Relaxed surfaces of Rb2TeCl4 (I4/mmm)

Miller indices refer to the conventional cell with roughly a = 7.6 Å, c = 8.9 Å. A slab's termination, or an adsorbate's site, needn't be the most stable one. Unless it was free, the lattice is the bulk crystal's, which may come from another functional.

A (101) slab (12 Cl, 6 Rb and 3 Te atoms), relaxed in r2SCAN+rVV10:
21
Lattice="6.7166 0 0 2.6618 6.1666 0 0 0 29.8024" pbc="T T F"
Cl 4.102 0.462 7.913
Cl 2.05 3.583 7.913
Rb 0.781 0.514 8.038
Te 4.047 2.661 9.292
Cl 6.067 1.787 10.728
Cl 4.045 4.862 10.728
Rb 7.407 4.871 10.725
Cl 3.417 0.039 13.512
Cl 1.39 3.121 13.512
Rb 4.749 3.122 13.508
Te 8.11 5.332 14.901
Rb 2.092 1.376 16.294
Cl 5.451 1.377 16.291
Cl 3.424 4.459 16.291
Cl 7.49 2.711 19.074
Cl 5.457 5.803 19.074
Rb 8.812 5.794 19.077
Te 2.794 1.837 20.51
Rb 6.059 3.984 21.764
Cl 4.791 0.915 21.889
Cl 2.739 4.036 21.889

A (213) slab (20 Cl, 10 Rb and 5 Te atoms), relaxed in r2SCAN+rVV10:
35
Lattice="6.7166 0 0 -2.6618 15.9969 0 0 0 27.6907" pbc="T T F"
Cl 6.031 1.025 7.908
Cl 1.35 3.897 9.031
Rb 4.747 3.798 9.083
Te 1.279 1.339 9.52
Cl 3.461 6.756 10.029
Cl -1.338 14.775 10.119
Rb 2.068 14.984 10.074
Cl -1.227 9.712 11.147
Cl 3.321 1.695 11.214
Rb 2.168 9.51 11.219
Te 5.438 7.156 11.669
Cl 0.906 12.533 12.077
Rb 2.071 4.598 12.225
Cl 5.432 4.604 12.241
Cl 0.723 7.48 13.341
Rb -0.603 15.412 13.311
Cl 2.753 15.469 13.324
Te 2.786 12.914 13.845
Cl 0.795 2.351 14.35
Rb -0.541 10.415 14.38
Cl 2.819 10.358 14.366
Cl 2.802 5.226 15.45
Rb -0.554 5.232 15.465
Cl -2.05 13.294 15.614
Te 2.796 2.674 16.022
Cl 2.744 0.118 16.543
Rb 6.065 0.321 16.472
Cl 4.913 8.135 16.477
Rb 3.504 10.844 17.617
Cl 0.193 11.052 17.572
Cl 4.773 3.074 17.662
Te 0.239 8.491 18.17
Rb 3.486 6.032 18.608
Cl 0.167 5.934 18.66
Cl 2.202 8.805 19.783

A (112) slab (16 Cl, 8 Rb and 4 Te atoms), relaxed in r2SCAN+rVV10:
28
Lattice="6.7166 0 0 0 10.4373 0 0 0 29.0425" pbc="T T F"
Cl 6.044 0 7.91
Te 1.295 0 9.547
Rb 4.759 2.453 9.627
Cl 1.355 2.616 9.597
Cl 1.355 7.821 9.597
Rb 4.759 7.984 9.627
Cl 3.516 5.219 11.127
Cl 3.342 0 11.276
Rb 2.092 2.642 12.855
Cl 5.457 2.609 12.882
Te 5.476 5.219 12.872
Rb 2.092 7.795 12.855
Cl 5.457 7.829 12.882
Cl 0.78 0 14.487
Cl 0.737 5.219 14.555
Te 2.758 0 16.17
Cl 2.777 2.61 16.161
Rb 6.142 2.576 16.187
Cl 2.777 7.827 16.161
Rb 6.142 7.861 16.187
Cl 4.892 5.219 17.767
Cl 4.718 0 17.916
Cl 0.162 2.603 19.446
Rb 3.475 2.765 19.415
Rb 3.475 7.672 19.415
Cl 0.162 7.834 19.446
Te 0.223 5.219 19.496
Cl 2.19 5.219 21.133

A (301) slab (20 Cl, 10 Rb and 5 Te atoms), relaxed in r2SCAN+rVV10:
35
Lattice="7.3803 0 0 3.6901 13.2106 0 0 0 28.8935" pbc="T T F"
Cl 5.55 11.564 8.067
Cl 9.211 11.564 8.067
Rb 7.38 9.022 9.254
Te 3.69 11.09 9.712
Cl 1.868 6.481 10.265
Cl 5.512 6.481 10.265
Rb 7.38 12.936 10.428
Rb 3.69 4.101 11.641
Cl 5.562 10.549 11.585
Cl 9.198 10.549 11.585
Te 7.38 6.037 12.008
Rb 3.69 8.078 12.648
Cl 1.857 1.492 12.654
Cl 5.523 1.492 12.654
Cl 1.828 5.576 13.839
Cl 5.552 5.576 13.839
Rb 3.69 12.086 13.822
Te 3.69 0.968 14.447
Rb 7.38 3.059 15.072
Cl 5.518 9.57 15.055
Cl 9.243 9.57 15.055
Cl 1.857 0.443 16.24
Cl 5.523 0.443 16.24
Rb 7.38 7.068 16.246
Te 3.69 9.109 16.885
Cl 1.872 4.597 17.308
Cl 5.508 4.597 17.308
Rb 7.38 11.045 17.253
Rb 3.69 2.21 18.465
Cl 5.558 8.665 18.628
Cl 9.202 8.665 18.628
Te 7.38 4.055 19.181
Rb 3.69 6.123 19.639
Cl 1.86 3.582 20.827
Cl 5.521 3.582 20.827
